Relaxed point defects in Y2ScN3 (P-3m1)

Each is one defect in a periodic cell, named by the atoms that it adds and removes. Nearby atoms may have rearranged, and its site needn't be the most stable one. Unless it was free, the lattice is the bulk crystal's, which may come from another functional.

N in place of one Y atom (N28Sc9Y17, charge +1, atomic moments summing to 0.7 μB), loosely relaxed in r2SCAN:
54
Lattice="5.0595 -2.9211 -8.2559 0 5.8422 -8.2559 5.0595 2.9211 8.2559" pbc="T T T"
N 5.067 2.746 -12.264
Y 5.052 0.957 -10.94
Y 3.405 3.808 -10.939
Y 6.703 3.8 -10.932
N 6.768 1.949 -9.564
N 3.354 1.952 -9.569
N 8.392 4.85 -9.594
N 1.73 4.855 -9.608
N 5.068 4.886 -9.6
N 5.057 -1.028 -9.524
Sc 5.049 2.905 -8.276
Sc 3.339 5.807 -8.269
Sc 6.772 5.815 -8.279
Sc 5.053 -2.864 -8.165
Sc 3.421 -0.008 -8.185
Sc 6.683 -0.006 -8.18
N 5.066 1.102 -7.129
N 3.372 3.882 -6.993
N 6.752 3.888 -6.977
Y 6.718 2.013 -5.653
Y 3.398 2.007 -5.634
Y 1.635 4.943 -5.571
Y 5.055 4.89 -5.567
Y 8.476 4.944 -5.579
N 5.082 -0.485 -4.676
N 3.888 -0.139 -4.334
N 6.268 -0.129 -4.313
N 5.062 2.906 -4.157
N 3.347 5.871 -4.162
N 6.776 5.868 -4.161
N 1.723 2.835 -4.135
N 8.407 2.834 -4.125
Y 3.359 3.887 -2.704
Y 6.749 3.888 -2.714
Y 5.057 6.84 -2.726
Y 1.625 1.004 -2.605
Y 8.474 0.998 -2.623
Y 5.05 1.064 -2.53
N 6.733 1.946 -1.319
N 3.381 1.951 -1.327
N 5.057 4.865 -1.262
Sc 5.059 2.971 0.015
Sc 3.388 5.858 -0.022
Sc 6.733 5.854 -0.017
N 1.805 0.904 1.153
N 8.328 0.911 1.154
N 5.061 1.005 1.295
N 3.346 3.87 1.281
N 6.775 3.875 1.274
N 5.062 6.84 1.251
Y 3.346 1.899 2.594
Y 6.774 1.904 2.602
Y 5.059 4.856 2.717
N 5.063 2.931 4.137

N in place of one Y atom (N28Sc9Y17, charge -1, atomic moments summing to 0.7 μB), loosely relaxed in r2SCAN:
54
Lattice="5.0595 -2.9211 -8.2559 0 5.8422 -8.2559 5.0595 2.9211 8.2559" pbc="T T T"
N 5.085 2.741 -12.277
Y 5.083 0.946 -10.953
Y 3.429 3.818 -10.961
Y 6.737 3.891 -11.029
N 3.365 1.955 -9.577
N 6.788 1.953 -9.56
N 1.713 4.841 -9.574
N 8.446 4.841 -9.553
N 5.078 4.867 -9.618
N 5.089 -0.997 -9.492
Sc 1.703 2.933 -8.289
Sc 5.108 2.905 -8.285
Sc 8.423 2.93 -8.28
Sc 3.382 5.826 -8.281
Sc 6.789 5.794 -8.278
Sc 5.085 -2.883 -8.195
Sc 3.434 -0.036 -8.202
Sc 6.701 -0.017 -8.195
N 5.088 1.107 -7.141
N 3.387 3.877 -6.997
N 6.767 3.893 -7.008
Y 3.413 1.968 -5.654
Y 6.729 1.889 -5.557
Y 1.658 4.923 -5.566
Y 5.067 4.851 -5.585
Y 8.488 4.916 -5.553
N 4.177 -0.451 -4.794
N 5.069 2.894 -4.167
N 3.386 5.839 -4.171
N 6.776 5.851 -4.167
N 3.314 0.049 -4.065
N 1.719 2.878 -4.137
N 8.446 2.905 -4.135
N 6.868 0.072 -4.027
Y 5.169 0.992 -2.661
Y 8.468 0.967 -2.691
Y 3.373 3.879 -2.718
Y 6.777 3.888 -2.708
Y 5.078 6.822 -2.717
Y 1.662 0.991 -2.639
N 3.418 1.93 -1.338
N 6.751 1.957 -1.311
N 5.076 4.857 -1.29
Sc 5.049 2.927 -0.027
N 1.808 0.902 1.152
N 8.329 0.913 1.161
N 5.065 0.968 1.261
N 3.379 3.868 1.269
N 6.768 3.878 1.281
N 5.087 6.827 1.271
Y 6.698 1.887 2.582
Y 3.287 1.934 2.67
Y 5.068 4.867 2.71
N 5.12 2.914 4.123

N in place of one Y atom (N28Sc9Y17, charge -3, atomic moments summing to 0.7 μB), loosely relaxed in r2SCAN:
54
Lattice="5.0595 -2.9211 -8.2559 0 5.8422 -8.2559 5.0595 2.9211 8.2559" pbc="T T T"
N 5.134 2.709 -12.305
Y 3.444 3.916 -11.07
Y 6.733 3.9 -11.039
Y 5.077 0.966 -10.95
N 3.36 1.966 -9.573
N 6.812 1.961 -9.576
N 8.453 4.81 -9.575
N 5.073 4.871 -9.65
N 5.063 -0.987 -9.457
N 1.686 4.824 -9.528
Sc 1.749 2.946 -8.299
Sc 5.077 2.896 -8.28
Sc 8.42 2.931 -8.288
Sc 3.378 5.832 -8.265
Sc 6.789 5.811 -8.284
Sc 5.091 -2.883 -8.189
Sc 3.458 -0.06 -8.202
Sc 6.697 -0.018 -8.186
N 5.124 1.113 -7.175
N 3.407 3.872 -7.016
N 6.779 3.889 -7.011
Y 3.435 1.834 -5.573
Y 6.737 1.871 -5.57
Y 5.073 4.841 -5.6
Y 1.669 4.897 -5.554
Y 8.517 4.936 -5.576
N 3.977 -0.43 -4.764
N 5.084 2.891 -4.177
N 3.409 5.823 -4.176
N 6.775 5.841 -4.173
N 1.692 2.918 -4.132
N 8.45 2.915 -4.148
N 6.917 0.068 -4.046
N 3.136 0.164 -3.894
Y 5.127 0.956 -2.727
Y 8.453 0.963 -2.699
Y 3.376 3.879 -2.708
Y 6.795 3.891 -2.705
Y 5.085 6.822 -2.709
Y 1.65 1.01 -2.626
N 3.431 1.963 -1.302
N 6.733 1.966 -1.318
N 5.083 4.851 -1.305
Sc 5.063 2.894 -0.034
N 1.819 0.902 1.15
N 8.324 0.873 1.095
N 5.09 0.959 1.258
N 3.387 3.871 1.277
N 6.787 3.865 1.297
N 5.086 6.817 1.286
Y 6.79 1.913 2.632
Y 3.304 1.934 2.684
Y 5.084 4.857 2.684
N 5.078 2.916 4.127

N in place of one Sc atom (N28Sc8Y18, charge +2), loosely relaxed in r2SCAN:
54
Lattice="5.0595 -2.9211 -8.2559 0 5.8422 -8.2559 5.0595 2.9211 8.2559" pbc="T T T"
N 5.055 2.98 -12.417
Y 5.064 1.008 -11
Y 3.425 3.881 -11.028
Y 6.697 3.881 -11.022
N 5.053 -0.765 -9.625
N 6.771 2.023 -9.554
N 5.052 4.86 -9.557
N 3.341 2.018 -9.55
N 1.214 4.843 -9.261
N 8.944 4.832 -9.275
Sc 3.432 -0.06 -8.267
Sc 6.679 -0.069 -8.262
Sc 1.79 2.757 -8.278
Sc 8.321 2.755 -8.269
Sc 5.061 2.973 -8.286
N 5.058 0.942 -6.98
N 3.375 3.893 -6.98
N 6.75 3.899 -6.992
Y 5.064 -0.999 -5.667
Y 1.721 4.937 -5.662
Y 8.407 4.937 -5.656
Y 3.381 1.944 -5.555
Y 5.059 4.833 -5.589
Y 6.74 1.938 -5.545
N 1.661 2.945 -4.167
N 8.454 2.945 -4.172
N 3.329 0.005 -4.065
N 6.783 0.009 -4.067
N 5.058 2.92 -4.139
N 6.761 5.844 -4.131
N 3.366 5.852 -4.128
Y 5.063 6.709 -2.827
Y 5.059 0.952 -2.688
Y 3.364 3.864 -2.72
Y 6.759 3.862 -2.721
Y 1.631 1.015 -2.642
Y 8.497 1.02 -2.636
N 3.329 1.919 -1.259
N 6.782 1.912 -1.262
N 5.061 4.794 -1.31
N 5.067 7.595 -0.352
Sc 5.058 2.971 -0.01
Sc 3.405 0.132 0.09
Sc 6.709 0.139 0.105
N 5.059 6.996 0.894
N 5.059 0.976 1.255
N 3.408 3.958 1.275
N 6.714 3.957 1.278
N 1.858 1.06 1.365
N 8.257 1.06 1.357
Y 3.376 2.001 2.726
Y 6.743 2.006 2.722
Y 5.061 4.843 2.739
N 5.06 2.965 4.159

N in place of one Sc atom (N28Sc8Y18, charge -2, atomic moments summing to 1.4 μB), loosely relaxed in r2SCAN:
54
Lattice="5.0595 -2.9211 -8.2559 0 5.8422 -8.2559 5.0595 2.9211 8.2559" pbc="T T T"
N 5.063 2.911 -12.529
Y 5.097 0.974 -11.011
Y 6.756 3.85 -11.012
Y 3.4 3.876 -10.989
N 5.08 -0.782 -9.656
N 8.276 4.747 -9.674
N 3.409 1.926 -9.561
N 6.763 1.93 -9.568
N 1.856 4.775 -9.629
N 5.095 4.843 -9.558
Sc 3.431 0.086 -8.334
Sc 5.078 2.908 -8.29
Sc 6.717 5.742 -8.333
Sc 3.322 5.836 -8.261
N 5.078 0.957 -7.016
N 3.403 3.877 -7.007
N 6.768 3.892 -7.02
Y 1.677 4.867 -5.68
Y 5.138 -1.003 -5.63
Y 3.375 1.93 -5.564
Y 6.78 1.923 -5.57
Y 8.489 4.806 -5.631
Y 5.071 4.875 -5.568
N 6.747 0.001 -4.163
N 1.732 2.911 -4.151
N 8.428 2.916 -4.163
N 3.404 5.805 -4.154
N 3.406 -0.001 -4.146
N 5.087 2.906 -4.148
N 6.766 5.811 -4.146
Y 5.073 0.951 -2.728
Y 3.381 3.888 -2.722
Y 6.767 3.889 -2.728
Y 1.67 0.941 -2.596
Y 8.489 0.937 -2.599
Y 5.071 6.843 -2.603
N 3.399 1.931 -1.292
N 6.771 1.935 -1.289
N 5.084 4.853 -1.293
Sc 1.705 2.88 -0.018
Sc 5.097 2.887 -0.001
Sc 3.422 5.834 -0.019
Sc 6.72 5.873 -0.001
N 9.143 0.489 0.688
N 5.097 0.965 1.272
N 1.891 1.055 1.34
N 3.396 3.881 1.265
N 6.775 3.868 1.271
N 5.099 6.582 1.333
N 8.226 1.107 1.393
Y 3.417 1.936 2.704
Y 5.083 4.834 2.709
Y 6.71 1.967 2.769
N 5.089 2.906 4.205

N in place of one Sc atom (N28Sc8Y18, charge -4), loosely relaxed in r2SCAN:
54
Lattice="5.0595 -2.9211 -8.2559 0 5.8422 -8.2559 5.0595 2.9211 8.2559" pbc="T T T"
N 5.059 2.933 -12.555
Y 5.053 1.007 -10.985
Y 3.396 3.908 -11.011
Y 6.726 3.905 -11.01
N 1.916 4.873 -9.71
N 8.203 4.887 -9.727
N 5.076 -0.774 -9.629
N 3.385 1.988 -9.58
N 6.736 1.985 -9.57
N 5.061 4.883 -9.575
Sc 5.059 2.934 -8.312
N 5.061 1.017 -7.011
N 3.362 3.926 -7.015
N 6.759 3.917 -7.006
Y 5.065 -0.99 -5.692
Y 1.651 4.911 -5.689
Y 8.485 4.909 -5.711
Y 3.355 1.965 -5.573
Y 6.772 1.962 -5.579
Y 5.066 4.918 -5.568
N 3.406 0.044 -4.17
N 6.721 0.052 -4.166
N 5.062 2.952 -4.15
N 3.373 5.83 -4.152
N 6.75 5.832 -4.158
N 1.73 2.936 -4.116
N 8.401 2.935 -4.116
Y 5.059 0.985 -2.733
Y 3.36 3.936 -2.719
Y 6.759 3.935 -2.724
Y 1.666 0.988 -2.611
Y 8.451 0.99 -2.627
Y 5.051 6.936 -2.518
N 3.387 1.981 -1.281
N 6.734 1.981 -1.287
N 5.068 4.868 -1.274
Sc 3.322 0.015 -0.035
Sc 6.807 0.027 -0.037
Sc 1.665 2.893 -0.01
Sc 5.054 2.944 0.009
Sc 8.43 2.894 -0.002
Sc 3.43 5.923 0.01
Sc 6.68 5.919 0.006
N 4.999 7.396 0.543
N 5.064 0.999 1.282
N 1.86 1.108 1.343
N 8.274 1.13 1.321
N 3.373 3.874 1.29
N 6.761 3.882 1.283
N 5.068 6.429 1.521
Y 3.381 1.972 2.697
Y 6.736 1.965 2.708
Y 5.07 4.802 2.793
N 5.068 2.908 4.252

N in place of one Sc atom (N28Sc8Y18, charge +1, atomic moments summing to 0.7 μB), loosely relaxed in r2SCAN:
54
Lattice="5.0595 -2.9211 -8.2559 0 5.8422 -8.2559 5.0595 2.9211 8.2559" pbc="T T T"
N 5.058 2.981 -12.419
Y 5.06 1.014 -11.006
Y 3.399 3.882 -11.017
Y 6.712 3.879 -11.014
N 5.055 -0.761 -9.624
N 3.348 2.006 -9.554
N 6.769 2.007 -9.556
N 5.052 4.853 -9.566
N 1.264 4.809 -9.31
N 8.887 4.833 -9.31
Sc 3.429 -0.049 -8.259
Sc 6.691 -0.045 -8.261
Sc 5.055 2.972 -8.281
N 5.061 0.954 -6.977
N 3.377 3.892 -6.985
N 6.755 3.902 -6.998
Y 5.059 -0.993 -5.659
Y 1.711 4.931 -5.663
Y 8.417 4.932 -5.652
Y 3.37 1.945 -5.553
Y 5.059 4.846 -5.576
Y 6.75 1.945 -5.546
N 1.663 2.943 -4.174
N 8.455 2.95 -4.178
N 3.332 0.007 -4.063
N 6.785 0.011 -4.067
N 5.06 2.914 -4.143
N 3.367 5.84 -4.139
N 6.753 5.835 -4.145
Y 5.061 6.714 -2.778
Y 5.058 0.949 -2.692
Y 3.358 3.864 -2.729
Y 6.762 3.863 -2.73
Y 1.621 1.001 -2.626
Y 8.5 0.997 -2.621
N 3.333 1.92 -1.263
N 6.782 1.916 -1.266
N 5.063 4.778 -1.317
N 5.066 7.672 -0.339
Sc 5.06 2.962 -0.007
Sc 3.292 5.715 -0.016
Sc 6.812 5.706 -0.031
Sc 3.385 0.124 0.087
Sc 6.734 0.125 0.094
N 5.062 6.954 0.917
N 5.063 0.972 1.259
N 3.403 3.944 1.274
N 6.711 3.941 1.278
N 1.86 1.068 1.37
N 8.264 1.077 1.366
Y 3.383 1.996 2.741
Y 6.735 1.999 2.736
Y 5.058 4.851 2.73
N 5.061 2.967 4.164

N in place of one Sc atom (N28Sc8Y18, charge -1, atomic moments summing to 0.7 μB), loosely relaxed in r2SCAN:
54
Lattice="5.0595 -2.9211 -8.2559 0 5.8422 -8.2559 5.0595 2.9211 8.2559" pbc="T T T"
N 5.07 2.924 -12.512
Y 5.102 0.979 -11.019
Y 3.399 3.872 -11.006
Y 6.767 3.856 -11.008
N 5.068 -0.778 -9.644
N 3.408 1.935 -9.562
N 6.757 1.946 -9.566
N 1.851 4.782 -9.624
N 5.079 4.843 -9.561
N 8.26 4.797 -9.609
Sc 6.634 5.705 -8.354
Sc 3.428 0.137 -8.348
Sc 5.074 2.902 -8.279
Sc 3.309 5.814 -8.28
N 5.074 0.963 -7.012
N 3.384 3.887 -7.003
N 6.757 3.886 -7
Y 1.675 4.87 -5.662
Y 5.177 -0.954 -5.568
Y 3.372 1.931 -5.562
Y 6.781 1.931 -5.564
Y 8.486 4.784 -5.603
Y 5.072 4.877 -5.562
N 3.416 -0.024 -4.178
N 6.753 0 -4.152
N 8.434 2.917 -4.161
N 6.77 5.82 -4.155
N 1.727 2.908 -4.144
N 5.082 2.909 -4.139
N 3.402 5.825 -4.133
Y 5.064 0.966 -2.726
Y 3.378 3.89 -2.718
Y 6.762 3.895 -2.729
Y 1.66 0.951 -2.609
Y 8.477 0.961 -2.604
Y 5.079 6.848 -2.607
N 3.381 1.921 -1.293
N 6.76 1.935 -1.292
N 5.077 4.871 -1.29
Sc 1.698 2.893 -0.013
Sc 5.105 2.889 -0.007
Sc 3.416 5.815 0.001
Sc 6.725 5.877 -0.009
N 9.174 0.379 0.617
N 5.126 0.972 1.278
N 8.358 1.043 1.256
N 1.844 1.059 1.349
N 6.782 3.845 1.271
N 3.4 3.875 1.273
N 5.095 6.584 1.344
Y 3.416 1.938 2.711
Y 5.089 4.831 2.717
Y 6.729 1.957 2.767
N 5.102 2.888 4.181

N in place of one Sc atom (N28Sc8Y18, charge -3, atomic moments summing to 0.7 μB), loosely relaxed in r2SCAN:
54
Lattice="5.0595 -2.9211 -8.2559 0 5.8422 -8.2559 5.0595 2.9211 8.2559" pbc="T T T"
N 5.068 2.925 -12.541
Y 5.047 1.005 -10.988
Y 3.394 3.911 -11.013
Y 6.712 3.921 -11.011
N 8.218 4.831 -9.701
N 1.907 4.862 -9.699
N 5.084 -0.773 -9.625
N 3.389 1.986 -9.575
N 6.752 1.987 -9.556
N 5.059 4.884 -9.573
Sc 6.707 -0.034 -8.279
Sc 5.018 2.944 -8.296
Sc 8.34 2.952 -8.325
N 5.061 1.005 -7.011
N 3.369 3.922 -7.019
N 6.763 3.907 -7.011
Y 5.061 -0.991 -5.685
Y 8.49 4.915 -5.711
Y 3.365 1.958 -5.571
Y 6.767 1.961 -5.569
Y 1.727 4.936 -5.606
Y 5.088 4.912 -5.567
N 3.401 0.044 -4.168
N 6.735 0.046 -4.159
N 3.381 5.834 -4.153
N 6.753 5.834 -4.163
N 1.722 2.948 -4.136
N 5.063 2.95 -4.146
N 8.411 2.93 -4.117
Y 5.059 0.98 -2.73
Y 3.372 3.922 -2.722
Y 6.76 3.935 -2.724
Y 1.672 0.979 -2.603
Y 8.451 0.986 -2.617
Y 5.057 6.918 -2.54
N 3.385 1.984 -1.285
N 6.736 1.977 -1.285
N 5.062 4.877 -1.278
Sc 3.327 0.014 -0.032
Sc 6.79 0.04 -0.034
Sc 8.425 2.895 0.001
Sc 5.057 2.953 0.01
Sc 6.701 5.909 -0.011
N 4.959 7.414 0.536
N 5.07 0.998 1.276
N 1.851 1.077 1.348
N 8.275 1.123 1.325
N 3.383 3.917 1.286
N 6.759 3.895 1.277
N 5.12 6.499 1.501
Y 3.39 1.977 2.695
Y 6.737 1.969 2.707
Y 5.076 4.806 2.787
N 5.062 2.926 4.237

Y in place of one N atom (N26Sc9Y19, charge +2), loosely relaxed in r2SCAN:
54
Lattice="5.0595 -2.9211 -8.2559 0 5.8422 -8.2559 5.0595 2.9211 8.2559" pbc="T T T"
N 5.069 2.933 -12.406
Y 5.058 0.938 -11.068
Y 3.336 3.868 -11.014
Y 6.76 3.891 -11.026
N 5.08 -0.982 -9.579
N 3.368 1.862 -9.573
N 6.726 1.891 -9.574
N 1.657 4.908 -9.575
N 8.476 4.918 -9.57
Sc 5.06 2.398 -8.376
Y 5.124 4.836 -7.976
N 5.052 0.913 -7.008
N 3.37 3.927 -7.009
N 6.812 3.851 -7.016
Y 5.065 -0.976 -5.554
Y 3.366 1.944 -5.598
Y 6.761 1.949 -5.598
Y 1.67 4.852 -5.592
Y 8.439 4.858 -5.597
Y 5.035 4.885 -5.279
N 6.743 -0.012 -4.154
N 1.682 2.927 -4.202
N 8.421 2.928 -4.206
N 3.376 0.001 -4.142
N 5.051 2.885 -4.129
N 3.361 5.851 -4.086
N 6.775 5.869 -4.129
Y 1.663 0.991 -2.813
Y 5.062 1.02 -2.764
Y 8.466 0.998 -2.812
Y 3.355 3.896 -2.682
Y 6.773 3.882 -2.683
Y 5.05 6.837 -2.68
N 3.329 1.95 -1.317
N 6.824 1.999 -1.312
N 5.052 4.873 -1.306
Sc 0.019 0.022 -0.06
Sc 2.979 0.222 -0.085
Sc 7.197 0.271 -0.122
Sc 1.676 2.891 -0.058
Sc 8.418 2.932 -0.055
Sc 5.047 2.924 -0.03
Sc 3.393 5.827 -0.02
Sc 6.74 5.85 -0.025
N 1.636 1.005 1.224
N 5.037 0.967 1.241
N 8.482 1.012 1.245
N 3.391 3.887 1.227
N 6.752 3.898 1.235
N 5.076 6.808 1.231
Y 5.067 4.864 2.611
Y 3.381 1.969 2.664
Y 6.748 1.958 2.659
N 5.054 2.922 4.052

Y in place of one N atom (N26Sc9Y19, charge +4), relaxed in r2SCAN:
54
Lattice="5.0595 -2.9211 -8.2559 0 5.8422 -8.2559 5.0595 2.9211 8.2559" pbc="T T T"
N 5.068 2.928 -12.415
Y 5.067 0.934 -11.078
Y 6.789 3.874 -11.051
Y 3.333 3.864 -11.031
N 5.056 -0.973 -9.594
N 3.391 1.904 -9.57
N 6.721 1.899 -9.568
N 1.665 4.907 -9.566
N 8.464 4.914 -9.569
Sc 5.052 2.387 -8.36
Y 5.093 4.859 -7.934
N 5.068 0.898 -7.019
N 3.381 3.9 -7.04
N 6.767 3.88 -7.023
Y 3.362 1.943 -5.583
Y 6.762 1.948 -5.596
Y 1.671 4.853 -5.587
Y 8.439 4.857 -5.595
Y 5.058 -0.973 -5.54
Y 5.043 4.877 -5.263
N 3.379 -0.001 -4.163
N 6.742 -0.009 -4.156
N 1.7 2.927 -4.203
N 8.42 2.929 -4.195
N 5.053 2.905 -4.118
N 3.367 5.843 -4.094
N 6.761 5.857 -4.121
Y 1.663 0.99 -2.812
Y 5.069 1.026 -2.78
Y 8.476 0.992 -2.827
Y 3.359 3.885 -2.682
Y 6.772 3.882 -2.693
Y 5.062 6.836 -2.684
N 3.328 1.945 -1.31
N 6.793 1.956 -1.314
N 5.057 4.87 -1.289
Sc 2.933 0.252 -0.087
Sc 7.216 0.279 -0.114
Sc 1.681 2.909 -0.053
Sc 8.44 2.921 -0.055
Sc 5.065 2.944 -0.029
Sc 3.395 5.83 -0.032
Sc 6.732 5.83 -0.026
N 1.631 1.008 1.234
N 5.058 0.973 1.224
N 8.502 1.008 1.24
N 3.374 3.888 1.237
N 6.754 3.893 1.227
N 5.068 6.821 1.235
Y 5.063 4.869 2.614
Y 3.381 1.97 2.665
Y 6.745 1.958 2.671
N 5.062 2.909 4.054
Sc 5.069 2.931 8.202

Y in place of one N atom (N26Sc9Y19, charge +6), relaxed in r2SCAN:
54
Lattice="5.0595 -2.9211 -8.2559 0 5.8422 -8.2559 5.0595 2.9211 8.2559" pbc="T T T"
N 5.063 2.927 -12.392
Y 3.276 3.839 -11.094
Y 6.85 3.836 -11.102
Y 5.062 0.944 -11.048
N 5.059 -0.975 -9.57
N 3.407 1.951 -9.557
N 1.709 4.899 -9.559
N 6.708 1.964 -9.547
N 8.398 4.893 -9.547
Sc 5.047 2.352 -8.254
Y 5.096 4.855 -8.257
N 3.475 3.949 -7.112
N 6.656 3.947 -7.065
N 5.068 0.866 -6.986
Y 3.34 1.94 -5.575
Y 6.786 1.943 -5.59
Y 1.67 4.837 -5.581
Y 8.457 4.839 -5.591
Y 5.064 -0.976 -5.506
Y 5.067 4.866 -5.363
N 1.711 2.934 -4.192
N 8.413 2.934 -4.186
N 3.379 -0.001 -4.147
N 6.742 -0.005 -4.133
N 5.058 2.906 -4.12
N 3.359 5.852 -4.13
N 6.761 5.853 -4.117
Y 1.664 0.989 -2.784
Y 8.46 0.989 -2.796
Y 5.062 1.089 -2.841
Y 3.355 3.881 -2.686
Y 6.772 3.881 -2.691
Y 5.064 6.841 -2.688
N 3.362 1.913 -1.301
N 6.759 1.918 -1.298
N 5.049 4.874 -1.285
Sc 0.009 0.013 -0.026
Sc 2.904 0.269 0.006
Sc 7.242 0.3 -0.003
Sc 1.678 2.909 -0.026
Sc 5.063 2.926 -0.044
Sc 8.444 2.919 -0.032
Sc 3.389 5.835 -0.049
Sc 6.744 5.839 -0.045
N 5.066 0.864 1.15
N 3.362 3.883 1.241
N 6.766 3.887 1.234
N 5.067 6.832 1.239
N 1.609 1.021 1.263
N 8.532 1.025 1.273
Y 5.061 4.867 2.618
Y 3.395 1.978 2.672
Y 6.737 1.981 2.678
N 5.062 2.896 4.066

Y in place of one N atom (N26Sc9Y19, charge +3, atomic moments summing to 0.7 μB), loosely relaxed in r2SCAN:
54
Lattice="5.0595 -2.9211 -8.2559 0 5.8422 -8.2559 5.0595 2.9211 8.2559" pbc="T T T"
N 5.067 2.927 -12.411
Y 5.062 0.933 -11.072
Y 3.327 3.859 -11.026
Y 6.779 3.881 -11.044
N 5.072 -0.979 -9.586
N 3.376 1.877 -9.573
N 6.724 1.894 -9.57
N 1.657 4.908 -9.569
N 8.473 4.916 -9.569
Sc 5.055 2.398 -8.368
Y 5.106 4.851 -7.957
N 5.061 0.905 -7.013
N 3.373 3.911 -7.022
N 6.788 3.865 -7.024
Y 3.365 1.943 -5.588
Y 6.761 1.947 -5.594
Y 1.672 4.853 -5.585
Y 8.44 4.857 -5.596
Y 5.06 -0.973 -5.542
Y 5.04 4.88 -5.279
N 6.745 -0.008 -4.154
N 1.692 2.925 -4.201
N 8.421 2.929 -4.2
N 3.381 -0.002 -4.15
N 5.052 2.902 -4.128
N 3.367 5.844 -4.094
N 6.762 5.859 -4.131
Y 1.665 0.989 -2.813
Y 5.07 1.032 -2.775
Y 8.473 0.997 -2.818
Y 3.359 3.89 -2.686
Y 6.768 3.883 -2.69
Y 5.057 6.834 -2.685
N 3.327 1.949 -1.312
N 6.813 1.984 -1.314
N 5.052 4.872 -1.298
Sc 0.012 0.018 -0.056
Sc 2.952 0.239 -0.087
Sc 7.205 0.274 -0.117
Sc 1.674 2.901 -0.054
Sc 8.427 2.929 -0.052
Sc 5.057 2.934 -0.031
Sc 3.398 5.826 -0.025
Sc 6.737 5.838 -0.03
N 1.634 1.006 1.232
N 5.047 0.975 1.236
N 8.493 1.009 1.245
N 3.384 3.889 1.234
N 6.753 3.895 1.235
N 5.072 6.813 1.234
Y 5.065 4.867 2.616
Y 3.381 1.968 2.668
Y 6.747 1.958 2.666
N 5.06 2.915 4.055

Sc in place of one N atom (N26Sc10Y18, charge +2), loosely relaxed in r2SCAN:
54
Lattice="5.0595 -2.9211 -8.2559 0 5.8422 -8.2559 5.0595 2.9211 8.2559" pbc="T T T"
N 5.068 2.938 -12.399
Y 5.058 0.94 -11.062
Y 3.332 3.865 -11.009
Y 6.767 3.889 -11.008
N 5.078 -0.98 -9.579
N 3.365 1.871 -9.569
N 6.723 1.889 -9.57
N 1.66 4.905 -9.576
N 8.474 4.913 -9.561
Sc 5.061 2.448 -8.366
Sc 5.094 4.842 -7.868
N 6.728 3.901 -7.058
N 5.059 0.927 -7.016
N 3.421 3.943 -7.045
Y 5.07 -0.977 -5.556
Y 3.373 1.941 -5.601
Y 6.752 1.948 -5.599
Y 1.675 4.857 -5.592
Y 8.438 4.863 -5.597
Y 5.043 4.88 -5.263
N 6.746 -0.007 -4.156
N 1.687 2.927 -4.204
N 8.416 2.928 -4.211
N 3.383 -0.005 -4.143
N 5.055 2.889 -4.123
N 3.355 5.856 -4.091
N 6.771 5.866 -4.124
Y 1.668 0.988 -2.807
Y 5.059 1.026 -2.763
Y 8.466 0.994 -2.805
Y 3.349 3.897 -2.683
Y 6.78 3.883 -2.684
Y 5.047 6.847 -2.679
N 3.336 1.951 -1.319
N 6.817 1.995 -1.305
N 5.051 4.87 -1.3
Sc 0.016 0.023 -0.059
Sc 3.007 0.203 -0.095
Sc 7.154 0.242 -0.12
Sc 1.675 2.889 -0.057
Sc 8.419 2.928 -0.055
Sc 5.049 2.928 -0.037
Sc 3.394 5.827 -0.032
Sc 6.746 5.842 -0.033
N 5.047 0.898 1.204
N 1.65 0.997 1.216
N 8.472 1.002 1.235
N 3.389 3.895 1.228
N 6.759 3.901 1.241
N 5.07 6.81 1.234
Y 5.066 4.865 2.611
Y 3.379 1.96 2.667
Y 6.752 1.956 2.655
N 5.057 2.917 4.046

Sc in place of one N atom (N26Sc10Y18, charge +4), loosely relaxed in r2SCAN:
54
Lattice="5.0595 -2.9211 -8.2559 0 5.8422 -8.2559 5.0595 2.9211 8.2559" pbc="T T T"
N 5.069 2.932 -12.42
Y 5.066 0.938 -11.072
Y 3.344 3.875 -11.011
Y 6.777 3.88 -11.024
N 5.059 -0.973 -9.598
N 3.391 1.907 -9.575
N 6.72 1.905 -9.569
N 1.668 4.904 -9.571
N 8.46 4.912 -9.569
Sc 5.046 2.451 -8.363
Sc 5.097 4.86 -7.824
N 3.438 3.93 -7.077
N 5.064 0.918 -7.032
N 6.716 3.912 -7.049
Y 5.059 -0.972 -5.551
Y 3.364 1.943 -5.586
Y 6.755 1.946 -5.6
Y 1.669 4.854 -5.59
Y 8.438 4.86 -5.6
Y 5.043 4.876 -5.24
N 3.382 -0.002 -4.168
N 6.741 -0.011 -4.159
N 1.704 2.928 -4.208
N 8.418 2.929 -4.203
N 5.053 2.898 -4.106
N 3.358 5.848 -4.09
N 6.767 5.858 -4.11
Y 1.666 0.988 -2.804
Y 5.065 1.01 -2.758
Y 8.47 0.99 -2.819
Y 3.343 3.879 -2.671
Y 6.784 3.873 -2.684
Y 5.06 6.852 -2.675
N 3.333 1.945 -1.313
N 6.791 1.955 -1.317
N 5.059 4.869 -1.288
Sc 2.986 0.218 -0.09
Sc 7.159 0.25 -0.117
Sc 1.675 2.908 -0.051
Sc 8.445 2.918 -0.058
Sc 5.061 2.941 -0.033
Sc 3.389 5.832 -0.04
Sc 6.727 5.83 -0.031
N 5.062 0.91 1.191
N 1.65 0.997 1.222
N 8.486 1 1.226
N 3.372 3.888 1.238
N 6.756 3.893 1.228
N 5.067 6.822 1.232
Y 5.063 4.87 2.61
Y 3.378 1.967 2.662
Y 6.745 1.956 2.666
N 5.062 2.907 4.048
Sc 5.069 2.938 8.202
